Relaxed structures from a DFT study of interstitial H near the interface of amorphous Al2O3 on amorphous InGa3Zn2O8

They can include metastable forms and reference structures, such as a clean host or a free molecule. Learned potentials proposed many of the starting structures, and made any amorphous part.

A periodic cell (Al52Ga30HIn10O158Zn20, charge -1), relaxed in r2SCAN:
271
Lattice="11 0 0 0 11 0 0 0 25.3497" pbc="T T T"
O 7.857 9.405 0.2
Ga 8.32 3.963 0.309
O 0.269 9.915 0.269
In 2.465 3.908 0.528
Zn 7.587 0.355 0.689
Zn 3.595 0.669 0.716
O 5.538 7.189 0.653
Ga 9.571 9.105 0.933
Ga 5.496 5.237 0.996
Ga 3.427 7.37 1.007
O 8.966 5.51 1.124
O 5.784 3.205 1.215
O 3.647 5.488 1.171
O 1.507 7.755 1.191
In 0.008 6.208 1.303
O 8.972 2.84 1.607
O 2.993 2.266 1.699
O 3.293 10.052 1.694
O 0.353 0.966 1.795
Zn 10.908 2.839 1.767
Zn 1.423 9.736 1.917
O 6.266 0.358 2.14
O 8.985 10.579 2.099
O 0.843 4.43 2.291
O 9.855 7.815 2.323
Ga 6.03 2.091 2.627
O 6.001 5.528 2.798
Zn 8.292 6.416 2.766
O 3.932 7.806 2.788
O 7.228 8.027 2.975
Ga 10.255 0.355 3.221
Zn 8.739 3.638 3.339
Ga 5.626 7.302 3.371
Ga 3.85 9.822 3.43
Ga 2.833 1.994 3.487
In 7.287 10.033 3.451
O 0.381 9.82 3.614
O 0.935 6.692 3.777
O 7.286 2.447 3.922
O 4.65 2.53 3.873
Zn 4.792 4.574 3.936
Ga 10.709 8.058 3.965
O 2.867 0.303 4.101
Ga 1.285 4.788 4.072
O 10 1.936 4.238
O 8.725 5.265 4.28
Zn 2.768 7.125 4.317
O 5.427 9.731 4.365
O 1.759 2.941 4.585
O 3.108 5.223 4.665
O 8.746 10.706 4.85
O 2.971 8.882 5.043
Zn 1.625 10.318 5.146
Ga 8.31 1.533 5.213
O 5.224 7.208 5.186
Ga 5.481 2.433 5.586
O 5.909 4.243 5.618
O 10.061 7.989 5.648
O 0.523 4.719 5.805
Zn 10.695 2.927 5.882
Ga 4.652 8.841 5.978
O 6.653 1.097 6.063
In 7.83 5.014 6.203
Zn 4.833 5.84 6.426
O 8.738 2.891 6.486
In 2.438 3.877 6.561
Zn 10.772 6.329 6.624
O 4.027 2.41 6.736
In 9.151 9.583 6.675
O 0.603 10.286 6.727
O 4.569 10.436 6.993
O 7.112 9.137 7.175
O 0.944 2.477 7.432
Ga 6.358 10.8 7.396
O 9.207 5.753 7.504
O 1.344 7.047 7.529
Zn 1.55 0.637 7.711
O 6.359 5.974 7.651
O 3.672 5.084 7.762
O 4.26 8.029 7.769
Ga 0.882 8.753 7.825
O 8.821 0.262 8.039
Ga 4.444 1.899 8.449
In 8.041 2.24 8.478
O 10.131 8.925 8.53
O 6.135 1.166 8.689
Zn 2.946 6.719 8.684
Ga 3.895 9.764 8.67
In 6.234 7.803 8.761
O 3.146 0.705 8.89
Ga 5.492 4.809 8.966
O 2.088 9.429 8.991
Ga 0.386 2.724 9.221
O 7.162 4.001 9.203
Zn 8.818 5.136 9.266
O 9.668 3.226 9.523
O 5.523 9.681 9.628
O 0.257 0.855 9.71
O 4.534 3.267 9.674
Ga 9.601 10.886 9.736
O 1.669 3.939 9.791
Ga 9.541 7.896 9.942
O 4.923 6.298 9.952
O 7.824 7.273 10.002
Zn 1.903 0.003 10.344
O 10.174 6.24 10.344
Zn 6.328 0.227 10.555
O 8.227 0.972 10.555
O 2.329 6.913 10.709
Ga 3.114 3.324 10.82
O 9.786 9.455 11.03
In 0.86 5.417 11.124
O 3.027 9.846 11.371
O 2.474 1.747 11.547
In 9.139 2.584 11.614
Zn 7.769 6.271 11.721
Ga 4.335 6.407 11.706
O 0.022 3.515 11.935
Ga 2.229 8.345 11.934
O 3.518 4.673 12.043
O 5.348 1.037 12.056
O 8.248 4.464 12.184
O 6.02 6.88 12.425
Zn 3.68 0.232 12.526
O 10.299 1.115 12.845
Ga 1.084 1.562 12.796
Ga 9.838 9.057 12.848
O 3.492 7.498 13.041
O 8.494 7.769 13.038
O 0.653 8.331 13.007
O 0.699 5.633 13.269
Ga 6.2 1.877 13.399
O 1.968 0.085 13.539
Ga 6.716 8.218 13.509
Al 0.092 4.049 13.623
O 8.044 2.122 13.657
O 6.005 3.682 13.698
Al 7.856 4.057 13.85
Zn 4.135 4.162 13.751
O 6.566 10.006 13.782
O 1.311 2.861 14.071
Al 0.762 7.046 14.253
O 9.74 10.014 14.422
Ga 9.475 0.943 14.57
O 9.614 4.056 14.577
Al 3.748 7.505 14.843
O 7.52 5.53 14.896
O 4.218 5.71 15.046
O 5.542 1.36 15.125
O 5.818 7.594 15.131
O 3.383 9.299 15.14
Al 2.029 10.482 15.16
O 2.108 6.794 15.316
O 10.395 7.298 15.303
Al 6.497 10.841 15.298
O 3.322 3.429 15.509
Al 5.876 5.792 15.66
Al 8.854 6.496 15.678
Al 1.518 2.506 15.832
O 8.105 0.334 15.897
O 10.614 1.889 15.898
Al 2.589 5.126 15.896
Al 9.996 9.002 15.908
O 2.363 0.955 16.064
O 8.333 8.194 16.115
O 0.703 9.678 16.086
Al 4.829 2.696 16.16
O 0.904 4.272 16.159
Al 9.97 3.586 16.347
O 5.856 4.122 16.494
O 5.782 9.816 16.523
Al 6.648 8.223 16.718
O 8.223 2.875 16.797
Al 4.114 9.374 16.765
O 9.136 5.21 16.902
O 4.139 7.662 17.057
Al 7.468 4.444 17.168
O 6.772 6.344 17.247
Al 8.081 1.237 17.416
O 2.737 5.311 17.643
O 4.399 1.98 17.678
O 2.968 10.207 17.697
O 1.652 2.527 17.822
Al 1.21 9.625 17.816
Al 2.782 1.04 17.936
O 10.418 3.463 18.206
Al 1.278 4.344 18.225
Al 2.963 6.984 18.174
O 10.265 9.101 18.181
O 6.646 0.701 18.311
O 1.498 7.961 18.275
O 9.444 0.836 18.476
Al 0.027 1.805 18.54
O 6.919 8.592 18.451
O 0.963 0.204 18.62
O 0.231 5.758 18.584
O 7.781 4.451 18.949
Al 9.62 5.025 18.916
Al 7.307 6.942 18.947
Al 10.818 7.446 18.97
O 9.028 6.787 19.093
Al 5.231 1.628 19.226
H 7.475 3.619 19.377
Al 6.449 10.138 19.358
Al 9.525 10.275 19.367
O 3.475 0.98 19.685
O 4.823 9.367 19.683
O 3.568 6.795 19.81
O 6.059 6.333 20.047
O 1.919 4.263 20.052
O 6.106 2.988 20.181
O 8.013 10.11 20.23
O 0.52 1.906 20.274
Al 1.036 0.164 20.505
O 5.773 0.517 20.574
O 2.166 9.762 20.597
O 9.857 4.73 20.674
O 0.21 7.52 20.7
Al 4.986 7.824 20.657
Al 3.846 10.499 20.671
Al 5.989 4.715 20.791
Al 2.933 5.514 20.818
O 10.485 10.354 20.81
Al 1.354 3.059 21.241
O 4.317 4.589 21.456
Al 6.673 1.702 21.629
Al 0.083 5.858 21.558
Al 1.777 8.193 21.56
O 6.396 8.463 21.576
O 1.835 6.29 21.939
O 3.661 8.226 21.89
Al 7.64 9.595 21.906
O 8.334 2.406 21.983
Al 8.929 4.293 22.137
O 7.228 4.92 22.089
O 1.064 0.411 22.296
O 2.707 2.458 22.285
O 0.473 4.015 22.41
O 3.97 10.955 22.474
Al 10.661 10.225 22.634
O 7.012 0.113 22.745
Al 4.125 3.387 22.755
O 9.778 6.015 22.794
O 9.139 9.101 22.754
O 5.664 2.528 22.856
O 0.864 8.857 23.044
Al 2.534 0.825 23.066
O 5.045 6.37 23.337
Al 6.631 5.817 23.513
Al 4.263 7.894 23.491
Al 5.407 10.804 23.546
Al 8.791 1.811 23.608
Al 9.289 7.505 23.578
O 10.046 0.586 23.924
O 9.328 3.642 23.945
Al 0.114 3.982 24.104
O 7.626 7.152 24.083
O 5.432 9.136 24.127
O 4.06 3.5 24.493
O 2.928 8.008 24.62
O 2.152 0.56 24.722
Al 5.732 2.605 24.795
Al 1.109 8.406 24.794
O 5.135 0.884 24.897
O 7.551 1.959 24.863
O 6.689 4.621 24.857
O 0.95 5.209 25.004
O 10.332 7.718 24.987
O 0.571 2.618 25.121
Al 6.626 8.242 25.107
Al 0.459 0.767 25.287

A periodic cell (Al52Ga30HIn10O158Zn20, charge +1), relaxed in r2SCAN:
271
Lattice="11 0 0 0 11 0 0 0 25.3497" pbc="T T T"
O 7.837 9.389 0.232
Ga 8.312 3.927 0.312
O 0.257 9.906 0.287
In 2.47 3.905 0.506
Zn 7.527 0.327 0.665
Zn 3.586 0.672 0.7
O 5.556 7.197 0.724
Ga 9.56 9.096 0.938
Ga 5.501 5.237 0.993
Ga 3.415 7.354 1.015
O 5.783 3.197 1.225
O 3.65 5.476 1.188
O 8.947 5.476 1.159
O 1.492 7.737 1.206
In 10.978 6.199 1.275
O 8.967 2.823 1.639
O 2.982 2.273 1.703
Zn 10.908 2.856 1.739
O 3.278 10.081 1.723
O 0.35 0.98 1.787
Zn 1.421 9.709 1.911
O 8.97 10.559 2.131
O 6.259 0.351 2.163
O 0.804 4.45 2.32
O 9.845 7.797 2.333
Ga 6.021 2.084 2.63
O 5.993 5.516 2.813
Zn 8.284 6.402 2.784
O 3.909 7.814 2.798
O 7.235 8.002 3.073
Ga 10.264 0.363 3.181
Zn 8.693 3.65 3.329
Ga 5.604 7.294 3.352
Ga 3.836 9.84 3.449
Ga 2.818 1.995 3.483
In 7.274 10.017 3.455
O 0.365 9.823 3.61
O 4.639 2.534 3.879
Zn 4.768 4.57 3.922
O 0.929 6.702 3.855
O 7.262 2.435 3.955
Ga 10.697 8.065 3.965
O 2.857 0.322 4.135
Ga 1.266 4.799 4.086
O 9.997 1.874 4.273
O 8.714 5.241 4.312
Zn 2.77 7.128 4.337
O 5.41 9.754 4.389
O 1.746 2.937 4.593
O 3.099 5.208 4.685
O 8.671 10.68 4.907
O 2.941 8.898 5.054
Zn 1.595 10.333 5.137
Ga 8.306 1.515 5.221
O 5.164 7.218 5.178
Ga 5.493 2.442 5.572
O 5.904 4.255 5.626
O 10.031 7.992 5.643
O 0.519 4.695 5.831
Zn 10.707 2.898 5.871
Ga 4.614 8.848 5.98
O 6.656 1.133 6.124
In 7.807 4.994 6.224
Zn 4.802 5.847 6.413
O 8.755 2.868 6.495
In 2.439 3.853 6.546
Zn 10.748 6.322 6.596
O 4.049 2.429 6.74
In 9.126 9.573 6.684
O 0.544 10.293 6.695
O 4.538 10.441 6.998
O 7.096 9.154 7.205
O 0.957 2.442 7.438
Ga 6.316 10.799 7.4
O 9.189 5.751 7.496
O 1.336 7.052 7.47
O 6.318 6.002 7.649
Zn 1.519 0.575 7.761
O 3.644 5.085 7.751
O 4.22 8.042 7.794
Ga 0.856 8.743 7.771
O 8.854 0.251 8.06
Ga 4.45 1.913 8.452
In 8.039 2.208 8.467
O 10.117 8.873 8.487
O 6.131 1.161 8.705
Zn 2.901 6.709 8.682
Ga 3.865 9.781 8.681
In 6.192 7.814 8.771
O 3.152 0.737 8.901
Ga 5.463 4.822 8.945
O 2.029 9.537 8.896
O 7.14 3.989 9.086
Ga 0.38 2.725 9.212
Zn 8.795 5.108 9.251
O 9.656 3.208 9.507
O 5.502 9.697 9.621
O 0.256 0.863 9.71
O 4.523 3.288 9.665
O 1.649 3.945 9.781
Ga 9.605 10.903 9.758
Ga 9.511 7.897 9.914
O 4.89 6.293 9.964
O 7.786 7.321 9.995
Zn 1.915 0.046 10.367
O 10.085 6.224 10.355
Zn 6.317 0.225 10.561
O 8.225 0.975 10.551
O 2.154 6.938 10.597
Ga 3.099 3.338 10.813
O 9.804 9.459 10.991
In 0.795 5.413 11.117
O 3.022 9.813 11.307
O 2.472 1.75 11.524
In 9.154 2.569 11.63
Zn 7.856 6.284 11.717
Ga 4.453 6.354 11.755
O 0.016 3.522 11.928
Ga 2.228 8.299 11.873
O 5.337 1.016 12.046
O 3.534 4.672 12.033
O 8.239 4.444 12.133
O 6.099 6.853 12.435
Zn 3.698 0.164 12.517
O 10.319 1.089 12.811
Ga 1.104 1.541 12.8
Ga 9.875 9.075 12.829
O 3.518 7.473 12.965
O 8.533 7.79 12.986
O 0.667 8.325 12.97
O 0.682 5.637 13.243
Ga 6.201 1.864 13.386
O 1.991 0.055 13.504
Ga 6.766 8.215 13.521
O 8.05 2.104 13.606
O 6.007 3.673 13.643
Al 0.109 4.045 13.633
Zn 4.128 4.129 13.752
Al 7.854 4.061 13.815
O 6.581 10.005 13.754
O 1.34 2.853 14.04
Al 0.752 7.049 14.236
O 9.755 10.013 14.406
O 9.604 4.031 14.541
Ga 9.482 0.933 14.557
O 7.528 5.543 14.845
Al 3.761 7.495 14.796
O 4.229 5.704 15.006
O 5.547 1.352 15.1
O 5.819 7.593 15.102
O 3.399 9.285 15.095
Al 2.042 10.468 15.142
O 2.12 6.791 15.263
O 10.39 7.296 15.289
Al 6.506 10.831 15.281
O 3.331 3.425 15.492
Al 5.886 5.786 15.632
Al 8.849 6.494 15.677
Al 1.527 2.501 15.813
O 8.112 0.329 15.874
O 10.621 1.882 15.853
Al 2.587 5.127 15.872
Al 9.998 9 15.913
O 2.373 0.95 16.03
Al 4.835 2.686 16.149
O 0.899 4.268 16.095
O 8.323 8.197 16.08
O 0.715 9.666 16.058
Al 9.968 3.574 16.324
O 5.87 4.112 16.451
O 5.785 9.809 16.5
Al 6.644 8.215 16.705
Al 4.119 9.359 16.732
O 8.227 2.858 16.778
O 9.135 5.192 16.875
O 4.145 7.649 17.035
Al 7.471 4.423 17.156
O 6.781 6.334 17.218
Al 8.084 1.223 17.404
O 2.728 5.307 17.617
O 4.406 1.974 17.665
O 2.975 10.198 17.66
O 1.654 2.522 17.791
Al 1.218 9.617 17.791
Al 2.787 1.031 17.917
O 10.26 9.093 18.139
O 10.426 3.452 18.181
Al 1.288 4.334 18.227
Al 2.97 6.977 18.16
O 6.648 0.691 18.3
O 1.501 7.954 18.257
O 6.918 8.581 18.436
O 9.451 0.821 18.458
Al 0.032 1.793 18.529
O 0.975 0.194 18.601
O 0.235 5.744 18.573
O 7.782 4.438 18.933
Al 9.623 5.012 18.903
Al 7.309 6.931 18.93
Al 10.822 7.435 18.949
O 9.032 6.776 19.062
Al 5.233 1.622 19.218
Al 6.45 10.13 19.343
Al 9.522 10.258 19.349
H 7.474 3.611 19.37
O 3.48 0.97 19.666
O 4.829 9.358 19.683
O 3.569 6.783 19.797
O 1.93 4.249 20.043
O 6.065 6.326 20.038
O 6.103 2.983 20.182
O 8.011 10.089 20.221
O 0.528 1.894 20.259
Al 1.039 0.149 20.491
O 5.774 0.51 20.569
Al 4.986 7.815 20.65
O 2.177 9.755 20.598
O 9.848 4.728 20.664
O 0.206 7.517 20.683
Al 3.856 10.5 20.663
Al 5.989 4.711 20.787
Al 2.933 5.508 20.814
O 10.488 10.334 20.79
Al 1.354 3.047 21.232
O 4.322 4.6 21.473
Al 0.073 5.857 21.541
Al 1.776 8.181 21.55
Al 6.67 1.699 21.625
O 6.386 8.444 21.598
O 1.822 6.277 21.929
O 3.658 8.191 21.892
Al 7.634 9.584 21.899
O 8.331 2.403 21.988
Al 8.928 4.284 22.132
O 7.223 4.915 22.094
O 1.054 0.401 22.288
O 2.705 2.45 22.283
O 0.458 3.994 22.4
O 3.97 10.945 22.475
Al 10.658 10.211 22.616
O 7.015 0.105 22.749
Al 4.125 3.378 22.751
O 9.781 6.004 22.795
O 9.134 9.095 22.755
O 5.662 2.515 22.864
O 0.857 8.843 23.045
Al 2.526 0.812 23.054
O 5.039 6.361 23.429
Al 6.631 5.806 23.519
Al 4.253 7.888 23.495
Al 5.406 10.793 23.544
Al 8.786 1.796 23.606
Al 9.285 7.496 23.57
O 10.045 0.578 23.932
O 9.323 3.633 23.96
Al 0.109 3.976 24.091
O 7.629 7.139 24.097
O 5.421 9.129 24.142
O 4.059 3.482 24.496
O 2.923 8.009 24.64
O 2.146 0.549 24.716
Al 5.731 2.597 24.794
Al 1.102 8.399 24.792
O 5.155 0.866 24.917
O 7.556 1.958 24.88
O 6.688 4.61 24.872
O 0.946 5.197 25.008
O 10.319 7.709 24.996
O 0.577 2.619 25.123
Al 6.614 8.225 25.106
Al 0.452 0.761 25.273

A periodic cell (Al52Ga30HIn10O158Zn20, charge +1), relaxed in r2SCAN:
271
Lattice="11 0 0 0 11 0 0 0 25.3497" pbc="T T T"
O 7.851 9.403 0.233
Ga 8.35 3.907 0.254
O 0.259 9.898 0.284
In 2.465 3.906 0.51
Zn 3.576 0.675 0.698
O 5.558 7.196 0.71
Zn 7.59 0.362 0.751
Ga 9.567 9.089 0.937
Ga 5.507 5.231 1.002
Ga 3.423 7.349 1.014
O 5.758 3.19 1.236
O 8.945 5.449 1.189
O 3.654 5.473 1.193
O 1.498 7.727 1.202
In 10.973 6.186 1.272
O 8.946 2.802 1.624
O 2.969 2.272 1.703
Zn 10.89 2.845 1.723
O 3.281 10.082 1.722
O 0.343 0.968 1.777
Zn 1.423 9.71 1.905
O 8.971 10.555 2.147
O 6.259 0.349 2.185
O 0.794 4.434 2.322
O 9.846 7.796 2.333
Ga 6.014 2.086 2.64
O 5.991 5.518 2.82
Zn 8.283 6.41 2.781
O 3.911 7.814 2.799
O 7.229 8.005 3.073
Ga 10.274 0.361 3.185
Zn 8.666 3.681 3.284
Ga 5.602 7.293 3.364
Ga 3.834 9.837 3.449
Ga 2.812 1.993 3.484
In 7.269 10.013 3.48
O 0.369 9.818 3.608
O 4.631 2.534 3.886
Zn 4.761 4.57 3.922
O 0.925 6.695 3.852
O 7.263 2.451 3.952
Ga 10.697 8.061 3.964
O 2.855 0.319 4.134
Ga 1.259 4.792 4.085
O 10.005 1.863 4.279
O 8.711 5.245 4.311
Zn 2.765 7.123 4.332
O 5.402 9.749 4.399
O 1.743 2.933 4.601
O 3.092 5.205 4.684
O 8.666 10.683 4.918
O 2.933 8.893 5.055
Zn 1.592 10.331 5.137
Ga 8.309 1.526 5.211
O 5.16 7.217 5.186
Ga 5.489 2.447 5.576
O 5.902 4.257 5.628
O 10.034 7.997 5.645
O 0.517 4.694 5.833
Zn 10.712 2.893 5.867
Ga 4.601 8.845 5.987
O 6.654 1.136 6.114
In 7.812 4.992 6.22
Zn 4.806 5.843 6.419
O 8.755 2.871 6.495
In 2.438 3.857 6.548
Zn 10.748 6.324 6.595
O 4.047 2.43 6.746
In 9.132 9.579 6.69
O 0.547 10.295 6.698
O 4.534 10.441 7.002
O 7.101 9.161 7.211
O 0.961 2.441 7.441
Ga 6.313 10.803 7.387
O 9.188 5.756 7.496
O 1.337 7.052 7.471
O 6.323 6.002 7.654
Zn 1.529 0.576 7.76
O 3.644 5.086 7.755
O 4.22 8.043 7.8
Ga 0.859 8.744 7.772
O 8.868 0.258 8.066
Ga 4.455 1.916 8.457
In 8.045 2.209 8.466
O 10.122 8.874 8.49
O 6.136 1.16 8.7
Zn 2.901 6.709 8.682
Ga 3.868 9.783 8.69
In 6.196 7.819 8.771
O 3.157 0.741 8.908
O 2.03 9.542 8.896
Ga 5.471 4.824 8.95
O 7.146 3.988 9.095
Ga 0.386 2.726 9.213
Zn 8.8 5.108 9.248
O 9.662 3.211 9.509
O 5.502 9.696 9.631
O 0.26 0.869 9.722
O 4.53 3.291 9.669
O 1.653 3.949 9.783
Ga 9.611 10.908 9.764
Ga 9.514 7.901 9.917
O 4.896 6.296 9.968
O 7.788 7.333 10.001
Zn 1.916 0.049 10.369
O 10.081 6.226 10.361
Zn 6.323 0.224 10.558
O 8.229 0.977 10.556
O 2.15 6.944 10.593
Ga 3.104 3.346 10.814
O 9.811 9.463 10.996
In 0.796 5.417 11.115
O 3.026 9.817 11.306
O 2.48 1.757 11.527
In 9.16 2.572 11.63
Zn 7.869 6.287 11.717
Ga 4.468 6.356 11.758
O 0.023 3.525 11.93
Ga 2.234 8.301 11.87
O 5.346 1.02 12.045
O 3.542 4.678 12.035
O 8.248 4.447 12.138
O 6.112 6.853 12.442
Zn 3.704 0.173 12.511
O 10.327 1.095 12.815
Ga 1.111 1.55 12.8
Ga 9.884 9.08 12.834
O 3.527 7.477 12.96
O 8.546 7.792 12.993
O 0.677 8.332 12.973
O 0.687 5.643 13.244
Ga 6.209 1.868 13.384
O 2 0.064 13.504
Ga 6.779 8.219 13.522
O 8.057 2.109 13.61
O 6.014 3.677 13.647
Al 0.114 4.05 13.632
Zn 4.135 4.133 13.753
Al 7.862 4.064 13.819
O 6.595 10.009 13.754
O 1.346 2.861 14.044
Al 0.762 7.054 14.237
O 9.764 10.018 14.411
O 9.614 4.035 14.546
Ga 9.492 0.939 14.56
Al 3.771 7.499 14.789
O 7.537 5.545 14.851
O 4.238 5.71 15.006
O 5.557 1.357 15.101
O 5.829 7.599 15.102
O 3.41 9.288 15.093
Al 2.053 10.474 15.139
O 2.132 6.795 15.262
O 10.403 7.303 15.293
Al 6.517 10.837 15.279
O 3.34 3.43 15.493
Al 5.894 5.795 15.634
Al 8.861 6.5 15.675
Al 1.536 2.505 15.816
O 8.121 0.336 15.878
O 10.63 1.888 15.858
Al 2.598 5.132 15.875
Al 10.011 9.005 15.919
O 2.384 0.954 16.031
Al 4.846 2.693 16.148
O 0.913 4.272 16.107
O 8.333 8.201 16.081
O 0.729 9.672 16.056
Al 9.979 3.581 16.33
O 5.879 4.12 16.454
O 5.797 9.816 16.499
Al 6.653 8.223 16.707
Al 4.131 9.363 16.728
O 8.235 2.865 16.786
O 9.147 5.2 16.874
O 4.164 7.656 17.042
Al 7.483 4.436 17.151
O 6.789 6.344 17.221
Al 8.094 1.229 17.406
O 2.743 5.312 17.621
O 4.415 1.978 17.663
O 2.988 10.201 17.66
O 1.667 2.523 17.796
Al 1.233 9.62 17.787
Al 2.8 1.032 17.916
O 10.274 9.095 18.126
O 10.434 3.454 18.185
Al 1.3 4.336 18.228
Al 2.986 6.983 18.162
O 1.514 7.954 18.245
O 6.657 0.695 18.306
O 6.932 8.592 18.438
O 9.462 0.823 18.458
Al 0.043 1.797 18.532
O 0.988 0.196 18.603
O 0.246 5.741 18.581
O 7.787 4.466 18.929
Al 9.634 5.012 18.922
Al 7.328 6.94 18.926
Al 10.838 7.436 18.942
O 9.049 6.783 19.066
Al 5.24 1.613 19.21
Al 9.545 10.258 19.34
H 7.482 3.643 19.367
Al 6.473 10.137 19.355
O 3.517 0.958 19.667
O 4.848 9.382 19.69
O 3.585 6.793 19.802
O 1.939 4.249 20.044
O 6.086 6.367 20.056
O 6.093 3.024 20.164
O 8.038 10.086 20.219
O 0.54 1.894 20.262
Al 1.045 0.152 20.494
O 5.838 0.543 20.598
O 2.179 9.752 20.59
O 9.846 4.706 20.677
O 0.23 7.522 20.669
Al 4.998 7.836 20.658
Al 3.846 10.484 20.675
Al 5.992 4.756 20.799
Al 2.938 5.513 20.81
O 10.501 10.331 20.788
Al 1.351 3.057 21.24
Al 6.648 1.836 21.545
O 4.327 4.609 21.474
Al 0.079 5.86 21.536
Al 1.785 8.175 21.547
O 6.378 8.51 21.612
O 1.835 6.283 21.926
O 3.669 8.219 21.892
Al 7.68 9.577 21.889
O 8.317 2.386 21.999
O 7.226 4.908 22.101
Al 8.943 4.267 22.181
O 1.075 0.388 22.288
O 2.711 2.449 22.279
O 0.47 4.009 22.408
O 4.001 10.957 22.472
Al 10.685 10.185 22.611
O 9.156 9.074 22.739
O 7.155 0.135 22.833
Al 4.119 3.389 22.754
O 9.791 6.055 22.751
O 5.658 2.519 22.858
O 0.876 8.83 23.046
Al 2.543 0.814 23.058
O 5.064 6.386 23.391
Al 8.521 1.389 23.484
Al 6.643 5.798 23.534
Al 4.272 7.909 23.495
Al 5.439 10.818 23.55
Al 9.293 7.493 23.575
O 10.007 0.491 23.891
O 9.308 3.788 23.967
Al 0.081 3.963 24.095
O 7.638 7.135 24.112
O 5.445 9.152 24.141
O 4.055 3.493 24.495
O 2.94 8.012 24.641
O 2.138 0.546 24.713
Al 5.729 2.614 24.808
Al 1.112 8.387 24.794
O 5.138 0.887 24.906
O 7.555 1.934 24.876
O 6.67 4.593 24.879
O 0.949 5.175 25.014
O 10.326 7.7 25
O 0.538 2.594 25.11
Al 6.628 8.234 25.112
Al 0.432 0.752 25.255
